Relaxed surfaces of TeBi2Se2 (R-3m)

Miller indices refer to the conventional cell with roughly a = 4.2 Å, c = 29.3 Å. A slab's termination, or an adsorbate's site, needn't be the most stable one. Unless it was free, the lattice is the bulk crystal's, which may come from another functional.

A (0001) slab (4 Bi, 4 Se and 2 Te atoms), relaxed in r2SCAN+rVV10:
10
Lattice="4.2354 0 0 -2.1177 3.668 0 0 0 31.6571" pbc="T T F"
Se 0 0 7.234
Bi 2.118 1.223 8.732
Te 0 2.445 10.854
Bi 0 0 12.969
Se 2.118 1.223 14.476
Se 0 2.445 17.181
Bi 0 0 18.688
Te 2.118 1.223 20.803
Bi 0 2.445 22.926
Se 0 0 24.423
